Relaxed structures: P-3m1 La2O2Se(01-11) on Fm-3m LiF(100)

2 cells of La2O2Se(01-11) on 8 of LiF(100), with [2-1-10] along [001]; the film is strained by −0.5% and −2.6% in the plane and +1.4% along its normal. The learned potential PET-MAD placed the film on the substrate, for up to three pairs of terminations. DFT then relaxed up to 6 Å on each side of the interface, with the rest of the substrate held and the rest of the film rigid, and the same atoms of each slab alone.

The interface (72 F, 24 La, 72 Li, 24 O and 12 Se atoms), relaxed in r2SCAN+rVV10:
204
Lattice="2.8046 2.8046 0 -11.2186 11.2186 0 0 0 50.4" pbc="T T F"
F -1.398 1.402 7.36
Li -2.803 2.803 7.443
Li 0.002 2.803 7.443
F -4.202 4.207 7.36
F -1.398 4.207 7.36
Li -5.608 5.607 7.443
Li -2.803 5.607 7.443
F -7.007 7.011 7.36
F -4.202 7.011 7.36
Li -8.412 8.412 7.443
Li -5.608 8.412 7.443
F -9.812 9.816 7.36
F -7.007 9.816 7.36
Li -11.217 11.217 7.443
Li -8.412 11.217 7.443
F -9.812 12.62 7.36
Li -1.398 1.404 9.376
F -2.802 2.804 9.387
F 0.003 2.804 9.387
Li -4.203 4.209 9.376
Li -1.398 4.209 9.376
F -5.607 5.609 9.387
F -2.802 5.609 9.387
Li -7.007 7.013 9.376
Li -4.203 7.013 9.376
F -8.411 8.413 9.387
F -5.607 8.413 9.387
Li -9.812 9.818 9.376
Li -7.007 9.818 9.376
F -11.216 11.218 9.387
F -8.411 11.218 9.387
Li -9.812 12.623 9.376
Li 0 0 11.376
F -1.402 1.402 11.376
F 1.402 1.402 11.376
Li -2.805 2.805 11.376
Li 0 2.805 11.376
F -4.207 4.207 11.376
F -1.402 4.207 11.376
Li -5.609 5.609 11.376
Li -2.805 5.609 11.376
F -7.012 7.012 11.376
F -4.207 7.012 11.376
Li -8.414 8.414 11.376
Li -5.609 8.414 11.376
F -9.816 9.816 11.376
F -7.012 9.816 11.376
Li -8.414 11.219 11.376
F 0 0 13.359
Li -1.402 1.402 13.359
Li 1.402 1.402 13.359
F -2.805 2.805 13.359
F 0 2.805 13.359
Li -4.207 4.207 13.359
Li -1.402 4.207 13.359
F -5.609 5.609 13.359
F -2.805 5.609 13.359
Li -7.012 7.012 13.359
Li -4.207 7.012 13.359
F -8.414 8.414 13.359
F -5.609 8.414 13.359
Li -9.816 9.816 13.359
Li -7.012 9.816 13.359
F -8.414 11.219 13.359
Li 0 0 15.342
F -1.402 1.402 15.342
F 1.402 1.402 15.342
Li -2.805 2.805 15.342
Li 0 2.805 15.342
F -4.207 4.207 15.342
F -1.402 4.207 15.342
Li -5.609 5.609 15.342
Li -2.805 5.609 15.342
F -7.012 7.012 15.342
F -4.207 7.012 15.342
Li -8.414 8.414 15.342
Li -5.609 8.414 15.342
F -9.816 9.816 15.342
F -7.012 9.816 15.342
Li -8.414 11.219 15.342
F 0 0 17.325
Li -1.402 1.402 17.325
Li 1.402 1.402 17.325
F -2.805 2.805 17.325
F 0 2.805 17.325
Li -4.207 4.207 17.325
Li -1.402 4.207 17.325
F -5.609 5.609 17.325
F -2.805 5.609 17.325
Li -7.012 7.012 17.325
Li -4.207 7.012 17.325
F -8.414 8.414 17.325
F -5.609 8.414 17.325
Li -9.816 9.816 17.325
Li -7.012 9.816 17.325
F -8.414 11.219 17.325
F 1.387 1.417 19.343
Li 0.007 2.796 19.327
F -4.197 4.197 19.304
F -1.391 4.196 19.332
F 1.399 4.21 19.348
Li -2.8 5.603 19.301
Li 0.007 5.601 19.326
F -7.014 7.014 19.289
F -4.202 7.008 19.283
Li -5.623 8.427 19.285
Li -2.811 8.419 19.286
F -9.832 9.831 19.321
F -7.021 9.826 19.298
Li -8.428 11.23 19.32
Li -5.626 11.233 19.311
Li 2.802 2.805 19.353
F -5.606 5.607 21.243
Li -4.206 7.011 21.235
F -5.619 8.424 21.242
Li -1.418 4.219 21.339
Li 1.407 4.199 21.346
F -2.811 5.615 21.296
F -0.005 5.614 21.344
Li -7.04 7.041 21.257
Li -1.402 7.01 21.265
F -8.408 8.408 21.281
Li -7.008 9.811 21.303
F -8.423 11.227 21.285
Li -7.019 12.626 21.34
Li 1.394 1.407 21.433
F 0.006 2.797 21.429
F 2.776 2.832 21.386
F -4.235 7.042 23.099
Li -5.598 8.409 23.141
Li -8.341 11.142 23.132
F -1.458 4.261 23.212
Li -5.656 5.659 23.164
Li -2.862 5.664 23.34
F -9.781 9.781 23.288
F -6.978 9.782 23.274
Li -0.085 2.887 23.368
Li -0.062 5.668 23.427
F -6.99 6.991 23.382
Li -5.602 11.209 23.516
F -9.753 12.553 23.507
F -1.485 7.092 23.593
F 1.321 4.284 23.75
Li -8.346 13.948 23.714
O -8.29 13.885 25.698
O -4.074 6.859 25.818
Se -1.61 4.397 26.338
Se -5.819 11.41 26.326
La -8.946 11.736 26.301
La -1.914 7.503 26.355
La 1.433 4.16 26.647
La -5.568 8.351 26.727
O 0.771 2.018 27.461
O -3.448 9.037 27.529
O -1.549 7.139 28.721
O -8.572 11.36 28.674
La -2.182 4.968 29.49
La -6.398 11.989 29.473
Se 0.881 4.71 29.653
Se -6.141 8.927 29.674
La 1.139 1.647 29.816
La -3.066 8.655 29.848
O -3.691 6.476 30.62
O -7.897 13.487 30.6
O -1.85 4.639 31.908
O -6.057 11.65 31.908
La 0.326 5.271 32.707
La -6.686 9.478 32.707
Se 0.586 2.199 32.855
Se -3.621 9.211 32.855
La -3.359 6.135 33.005
La -7.566 13.146 33.005
O -1.185 6.767 33.807
O -8.197 10.974 33.807
O 0.65 4.943 35.116
O -6.361 9.15 35.116
La 0.022 2.771 35.915
La -4.186 9.783 35.915
Se -3.925 6.711 36.062
Se -8.132 13.722 36.062
La -0.859 6.439 36.213
La -7.87 10.646 36.213
O -1.49 4.267 37.015
O -5.697 11.279 37.015
O 0.346 2.443 38.324
O -3.861 9.455 38.324
La 2.523 3.068 39.069
La -4.489 7.275 39.069
Se -1.41 7 39.233
Se -8.421 11.207 39.233
La -1.157 3.943 39.437
La -5.364 10.954 39.437
O 1.017 4.574 40.222
O -5.994 8.781 40.222
O -4.119 6.906 41.379
O -8.325 13.917 41.379
La -1.98 7.57 42.174
La -8.992 11.777 42.174
La 1.39 4.201 42.575
Se -1.738 4.527 42.615
La -5.622 8.408 42.575
Se -5.945 11.539 42.615
O 0.757 2.03 43.15
O -3.45 9.042 43.15

The strained slab of P-3m1 La2O2Se(01-11) alone (24 La, 24 O and 12 Se atoms), relaxed in r2SCAN+rVV10:
60
Lattice="2.8046 2.8046 0 -11.2186 11.2186 0 0 0 30.72" pbc="T T F"
O -4.144 6.928 6.635
O -8.351 13.939 6.635
Se -1.654 4.436 7.192
La -1.973 7.561 7.215
Se -5.861 11.448 7.192
La -8.985 11.768 7.215
La 1.394 4.194 7.608
La -5.618 8.401 7.608
O 0.731 2.053 8.408
O -3.476 9.064 8.408
O -1.593 7.181 9.579
O -8.605 11.388 9.579
La -2.224 5.008 10.361
La -6.431 12.019 10.361
Se 0.839 4.749 10.57
Se -6.173 8.956 10.57
La 1.105 1.677 10.73
La -3.102 8.689 10.73
O -3.723 6.504 11.503
O -7.93 13.516 11.503
O -1.891 4.678 12.803
O -6.098 11.689 12.803
La 0.285 5.31 13.602
La -6.727 9.517 13.602
Se 0.545 2.238 13.75
Se -3.662 9.25 13.75
La -3.4 6.173 13.901
La -7.607 13.185 13.901
O -1.227 6.806 14.702
O -8.238 11.013 14.702
O 0.609 4.982 16.011
O -6.402 9.189 16.011
La -0.02 2.81 16.81
La -4.227 9.822 16.81
Se -3.966 6.75 16.958
Se -8.173 13.761 16.958
La -0.9 6.478 17.108
La -7.912 10.685 17.108
O -1.531 4.306 17.91
O -5.738 11.318 17.91
O 0.305 2.482 19.219
O -3.902 9.494 19.219
La 2.482 3.107 19.964
La -4.53 7.314 19.964
Se -1.451 7.039 20.128
Se -8.463 11.246 20.128
La -1.198 3.982 20.333
La -5.405 10.993 20.333
O 0.976 4.613 21.117
O -6.035 8.82 21.117
O -4.16 6.945 22.275
O -8.367 13.956 22.275
La -2.021 7.609 23.07
La -9.033 11.816 23.07
La 1.349 4.239 23.471
Se -1.779 4.566 23.511
La -5.663 8.447 23.471
Se -5.986 11.578 23.511
O 0.716 2.069 24.045
O -3.491 9.081 24.045
